Relaxed surfaces of Na2CrF4 (P21/c)

Miller indices refer to the conventional cell with roughly a = 3.4 Å, b = 9.5 Å, c = 5.7 Å, beta = 92.8°. A slab's termination, or an adsorbate's site, needn't be the most stable one. Unless it was free, the lattice is the bulk crystal's, which may come from another functional.

A (10-2) slab (10 Cr, 40 F and 20 Na atoms, net moment 40 μB), relaxed in r2SCAN:
70
Lattice="8.5547 0 0 0 9.3396 0 0 0 25.1307" pbc="T T F"
Na 0.899 6.529 7.563
F 7.216 6.616 7.64
F 2.939 7.393 7.64
Na 5.176 7.481 7.563
F 4.424 0.298 7.989
F 0.147 4.372 7.989
Cr 6.795 4.76 8.142
Cr 2.517 9.25 8.142
F 4.883 5.151 8.227
F 0.605 8.859 8.227
F 2.144 1.719 8.742
F 6.422 2.95 8.742
Na 8.383 1.731 8.806
Na 4.105 2.938 8.806
Na 3.539 6.309 9.678
Na 7.817 7.7 9.678
F 1.247 6.518 9.851
F 5.525 7.491 9.851
F 6.979 0.472 10.212
F 2.701 4.198 10.212
Cr 5.054 0.002 10.33
Cr 0.776 4.667 10.33
F 7.401 5.146 10.426
F 3.124 8.864 10.426
F 4.584 1.826 10.884
F 0.307 2.843 10.884
Na 2.297 1.709 11.052
Na 6.575 2.96 11.052
Na 6.084 6.365 11.862
Na 1.806 7.644 11.862
F 3.785 6.501 12.027
F 8.062 7.509 12.027
F 0.961 0.452 12.428
F 5.238 4.217 12.428
Cr 7.591 0 12.565
Cr 3.313 4.67 12.565
F 1.389 5.122 12.702
F 5.666 8.887 12.702
F 7.119 1.831 13.104
F 2.842 2.839 13.104
Na 4.821 1.695 13.269
Na 0.543 2.975 13.269
Na 0.052 6.379 14.078
Na 4.33 7.63 14.078
F 6.32 6.496 14.246
F 2.043 7.513 14.246
F 3.503 0.476 14.705
F 7.781 4.194 14.705
Cr 5.851 4.672 14.8
Cr 1.573 9.337 14.8
F 3.925 5.142 14.918
F 8.203 8.867 14.918
F 1.102 1.848 15.28
F 5.38 2.821 15.28
Na 7.365 1.639 15.453
Na 3.088 3.031 15.453
Na 2.521 6.401 16.325
Na 6.799 7.608 16.325
F 0.205 6.389 16.389
F 4.483 7.62 16.389
F 6.021 0.481 16.904
F 1.744 4.189 16.904
Cr 4.109 0.09 16.988
Cr 8.387 4.58 16.988
F 6.48 4.968 17.142
F 2.203 9.042 17.142
F 3.688 1.947 17.49
F 7.965 2.723 17.49
Na 1.45 1.859 17.567
Na 5.728 2.811 17.567

A (11-1) slab (8 Cr, 32 F and 16 Na atoms, net moment 32 μB), relaxed in r2SCAN:
56
Lattice="6.4188 0 0 -1.6103 9.7951 0 0 0 25.0553" pbc="T T F"
F -0.895 8.188 7.556
Na -0.297 3.466 7.804
F 2.912 9.609 7.751
F 0.597 5.488 7.974
Na 1.303 8.062 8.038
F 1.821 3.054 8.193
Cr 2.413 4.907 8.334
Cr 4.767 9.78 8.306
Na 3.517 1.619 8.645
F 4.251 4.245 8.575
F 3.011 6.71 8.672
F 1.762 0.33 9.047
Na 5.233 6.498 8.972
F 5.766 1.669 9.171
F 0.62 7.287 10.244
Na 1.183 2.411 10.39
F 4.55 8.71 10.437
F 2.172 4.589 10.684
Na 2.855 7.245 10.875
F 3.385 2.16 10.958
Cr 4.016 4.014 11.121
Cr -0.01 8.921 11.121
F 4.649 5.859 11.299
Na 5.177 0.821 11.397
F -0.554 3.413 11.502
Na 0.443 5.573 11.838
F 1.842 9.189 11.786
F 0.964 0.753 12.047
F 2.256 6.373 13.008
Na 2.777 1.553 13.217
F -0.232 7.732 13.269
F 3.775 3.713 13.553
Na 4.463 6.305 13.658
F 4.99 1.266 13.756
Cr 5.624 3.112 13.934
Cr 1.62 8 13.934
F -0.165 4.966 14.097
Na -1.244 9.675 14.18
F 1.048 2.537 14.371
F 3.479 8.211 14.619
Na 2.038 4.714 14.665
F 0.99 9.634 14.811
F 3.873 5.457 15.884
F 1.459 6.795 16.008
Na 4.407 0.627 16.083
F 0.21 0.416 16.383
Na -0.297 5.506 16.41
F 5.388 2.881 16.48
Cr 0.807 2.219 16.721
Cr 3.262 7.141 16.749
F 1.4 4.072 16.862
Na 0.307 8.858 17.018
F 2.623 1.638 17.081
Na 3.517 3.66 17.252
F 5.117 7.312 17.305
F 2.506 8.733 17.5

A (10-1) slab (8 Cr, 32 F and 16 Na atoms, net moment 32 μB), relaxed in r2SCAN:
56
Lattice="6.4188 0 0 0 9.3396 0 0 0 26.2413" pbc="T T F"
F 2.172 5.098 7.542
F 4.808 6.399 7.738
Na 1.296 3.135 7.906
Cr 4.021 4.659 7.964
Na 0.549 6.479 8.193
F 3.382 2.854 8.422
F 5.804 3.952 8.426
F 6.194 8.956 8.891
Na 5.138 1.679 9.234
F 2.202 7.541 9.247
Cr 1.582 0.01 9.475
Na 4.442 7.642 9.568
F 0.969 1.844 9.793
F 3.416 0.48 10.022
F 3.788 5.086 10.332
F 6.258 6.484 10.538
Na 2.803 2.957 10.691
Cr 5.631 4.665 10.899
Na 2.073 6.336 11.167
F 4.998 2.843 11.31
F 1.061 4.204 11.446
F 1.362 8.939 11.786
F 3.851 7.518 12.012
Na 0.372 1.725 12.15
Cr 3.223 0.004 12.382
Na 6.064 7.644 12.595
F 2.591 1.831 12.776
F 5.073 0.443 12.948
F 5.383 5.113 13.293
F 1.447 6.501 13.465
Na 4.391 2.975 13.646
Cr 0.814 4.674 13.86
Na 3.665 6.395 14.091
F 0.186 2.848 14.23
F 2.675 4.27 14.455
F 2.976 8.874 14.795
F 5.458 7.513 14.931
Na 1.964 1.666 15.075
Cr 4.825 9.335 15.343
Na 1.234 7.627 15.55
F 4.197 1.814 15.703
F 0.249 0.416 15.909
F 0.621 5.15 16.219
F 3.068 6.514 16.449
Na 6.014 2.973 16.674
Cr 2.455 4.68 16.767
F 1.835 2.871 16.994
Na 5.317 6.348 17.007
F 4.262 4.286 17.35
F 0.655 7.524 17.819
F 4.652 8.622 17.816
Na 3.488 1.809 18.048
Na 2.741 7.805 18.335
Cr 0.016 9.329 18.277
F 5.648 1.729 18.503
F 1.865 0.429 18.7
